Relaxed surfaces of Cs2AgInF6 (Fm-3m)

Miller indices refer to the conventional cell with roughly a = 9.1 Å. A slab's termination, or an adsorbate's site, needn't be the most stable one. Unless it was free, the lattice is the bulk crystal's, which may come from another functional.

A (111) slab (6 Ag, 12 Cs, 36 F and 6 In atoms), relaxed in r2SCAN with the first 22 atoms held:
60
Lattice="6.4031 0 0 0 11.0906 0 0 0 32.0644" pbc="T T F"
Ag 0 3.697 13.418
Ag 3.202 9.242 13.418
Cs 3.202 1.848 14.725
Cs 0 7.394 14.725
F 0 1.703 14.828
F 1.727 4.694 14.828
F 4.676 4.694 14.828
F 3.202 7.248 14.828
F 1.475 10.239 14.828
F 4.928 10.239 14.828
In 0 0 16.032
In 3.202 5.545 16.032
F 1.475 0.851 17.236
F 4.928 0.851 17.236
F 3.202 3.842 17.236
F 1.727 6.397 17.236
F 4.676 6.397 17.236
F 0 9.388 17.236
Cs 0 3.697 17.339
Cs 3.202 9.242 17.339
Ag 3.202 1.848 18.646
Ag 0 7.394 18.646
Ag 0 11.081 8.604
F 1.756 1.019 9.47
F 4.648 1.019 9.47
Cs 0 3.878 9.549
F 0 9.063 9.53
Cs 3.202 9.007 9.571
F 3.202 3.595 9.697
F 1.503 6.538 9.731
F 4.9 6.538 9.731
In 3.202 1.858 10.739
In 0 7.385 10.822
F 3.202 0.093 11.855
F 1.694 2.603 11.993
F 4.709 2.603 11.993
F 1.449 8.332 12.005
F 4.955 8.332 12.005
Cs 3.202 5.514 12.051
F 0 5.718 12.103
Cs 0 0.009 12.193
Cs 0 11.081 19.871
F 0 5.372 19.961
Cs 3.202 5.577 20.013
F 1.449 2.758 20.059
F 4.955 2.758 20.059
F 1.694 8.487 20.071
F 4.709 8.487 20.071
F 3.202 10.997 20.21
In 0 3.706 21.243
In 3.202 9.233 21.325
F 1.503 4.552 22.333
F 4.9 4.552 22.333
F 3.202 7.495 22.367
F 0 2.028 22.534
Cs 3.202 2.083 22.494
Cs 0 7.212 22.516
F 1.756 10.071 22.595
F 4.648 10.071 22.595
Ag 0 0.01 23.46

A (111) slab (3 Ag, 6 Cs, 18 F and 3 In atoms), relaxed in r2SCAN with the first 10 atoms held:
30
Lattice="6.4031 0 0 -3.2016 5.5453 0 0 0 30.7574" pbc="T T F"
Cs 0 3.697 13.418
F 1.727 0.997 13.521
F 4.676 0.997 13.521
F 3.202 3.551 13.521
In 3.202 1.848 14.725
F 3.202 0.146 15.929
F 1.727 2.7 15.929
F 4.676 2.7 15.929
Cs 0 0 16.032
Ag 0 3.697 17.339
Cs 0 0 8.089
F -1.506 2.827 8.498
F 1.506 2.827 8.498
F 0 5.436 8.498
In 0 3.697 9.55
Cs 3.202 1.848 10.647
F 0 2.027 10.9
F -1.446 4.532 10.9
F 1.446 4.532 10.9
Ag 0 0 11.998
Cs 3.202 1.848 18.476
F 0 1.733 18.907
F -1.701 4.679 18.907
F 1.701 4.679 18.907
In 0 0 20.053
Cs 0 3.697 21.191
F 1.466 0.846 21.289
F 4.937 0.846 21.289
F 3.202 3.852 21.289
Ag 3.202 1.848 22.351

A (110) slab (4 Ag, 8 Cs, 24 F and 4 In atoms), relaxed in r2SCAN:
40
Lattice="6.4031 0 0 0 9.0554 0 0 0 28.9342" pbc="T T F"
F 1.616 0 8.406
F 4.787 0 8.406
Cs 0 2.11 9.62
Cs 0 6.946 9.62
In 3.202 0 9.655
F 3.202 2.182 9.758
Ag 3.202 4.528 9.794
F 3.202 6.873 9.758
F 1.775 0 11.215
F 4.628 0 11.215
F 1.431 4.528 11.316
F 4.973 4.528 11.316
F 0 2.445 12.835
In 0 4.528 12.831
F 0 6.611 12.835
Ag 0 0 12.88
Cs 3.202 2.23 12.886
Cs 3.202 6.825 12.886
F 1.488 4.528 14.289
F 4.915 4.528 14.289
F 1.714 0 14.645
F 4.689 0 14.645
Cs 0 2.297 16.048
Cs 0 6.758 16.048
In 3.202 0 16.103
F 3.202 2.083 16.099
Ag 3.202 4.528 16.055
F 3.202 6.972 16.099
F 1.771 0 17.618
F 4.632 0 17.618
F 1.426 4.528 17.719
F 4.977 4.528 17.719
Ag 0 0 19.141
F 0 2.346 19.177
F 0 6.71 19.177
Cs 3.202 2.418 19.314
In 0 4.528 19.279
Cs 3.202 6.637 19.314
F 1.585 4.528 20.528
F 4.818 4.528 20.528

A (100) slab (3 Ag, 6 Cs, 18 F and 3 In atoms), relaxed in r2SCAN:
30
Lattice="6.4031 0 0 0 6.4031 0 0 0 29.9631" pbc="T T F"
F 0 0 8.342
Cs 3.202 0 8.392
In 0 0 10.378
F 1.551 1.442 10.445
F 4.853 1.442 10.445
F 1.551 4.961 10.445
F 4.853 4.961 10.445
Ag 3.202 3.202 10.529
F 0 0 12.466
Cs 0 3.202 12.639
Cs 3.202 0 12.741
F 3.202 3.202 12.906
Ag 0 0 14.982
F 1.722 1.728 14.982
F 4.681 1.728 14.982
In 3.202 3.202 14.982
F 1.722 4.675 14.982
F 4.681 4.675 14.982
F 3.202 3.202 17.057
Cs 3.202 0 17.222
Cs 0 3.202 17.324
F 0 0 17.497
Ag 3.202 3.202 19.435
F 1.551 1.442 19.518
F 4.853 1.442 19.518
F 1.551 4.961 19.518
F 4.853 4.961 19.518
In 0 0 19.585
F 0 0 21.621
Cs 3.202 0 21.571

A (331) slab (5 Ag, 10 Cs, 30 F and 5 In atoms), relaxed in r2SCAN with the first 19 atoms held:
50
Lattice="6.4031 0 0 3.2016 13.9553 0 0 0 27.5606" pbc="T T F"
Cs 3.202 3.672 12.222
F 6.403 3.846 12.181
F 4.676 10.679 12.345
F 8.13 10.679 12.345
Ag 6.403 1.469 12.742
F 1.475 6.214 13.138
F 4.928 6.214 13.138
F 3.202 13.047 13.302
Cs 6.403 13.221 13.261
In 3.202 11.017 13.78
Cs 6.403 8.814 14.3
F 3.202 8.987 14.259
F 1.727 1.865 14.422
F 4.676 1.865 14.422
Ag 3.202 6.61 14.819
F 4.676 11.356 15.216
F 8.13 11.356 15.216
Cs 6.403 4.407 15.338
F 3.202 4.233 15.379
F 1.609 0.331 8.483
F 4.794 0.331 8.483
Cs 6.403 2.854 9.046
F 3.202 2.661 9.5
In 3.202 0.623 9.699
Cs 3.202 12.549 10.023
F 6.403 12.441 10.246
F 1.523 5.606 10.349
F 4.88 5.606 10.349
Ag 6.403 10.263 10.75
Cs 3.202 7.857 11.059
F 1.77 0.848 11.28
F 4.634 0.848 11.28
F 6.403 8.046 11.308
In 6.403 5.895 11.647
In 3.202 2.191 15.84
Cs 6.403 0.062 16.114
F 3.202 0.116 16.357
F 4.974 7.051 16.542
F 7.833 7.051 16.542
Ag 6.403 11.8 16.735
F 1.722 2.455 17.308
F 4.681 2.455 17.308
Cs 3.202 9.508 17.388
F 6.403 9.61 17.355
In 6.403 7.562 18.009
Ag 6.403 3.314 18.481
Cs 3.202 5.536 18.521
F 6.403 5.495 18.62
F 4.809 7.89 19.211
F 7.997 7.89 19.211
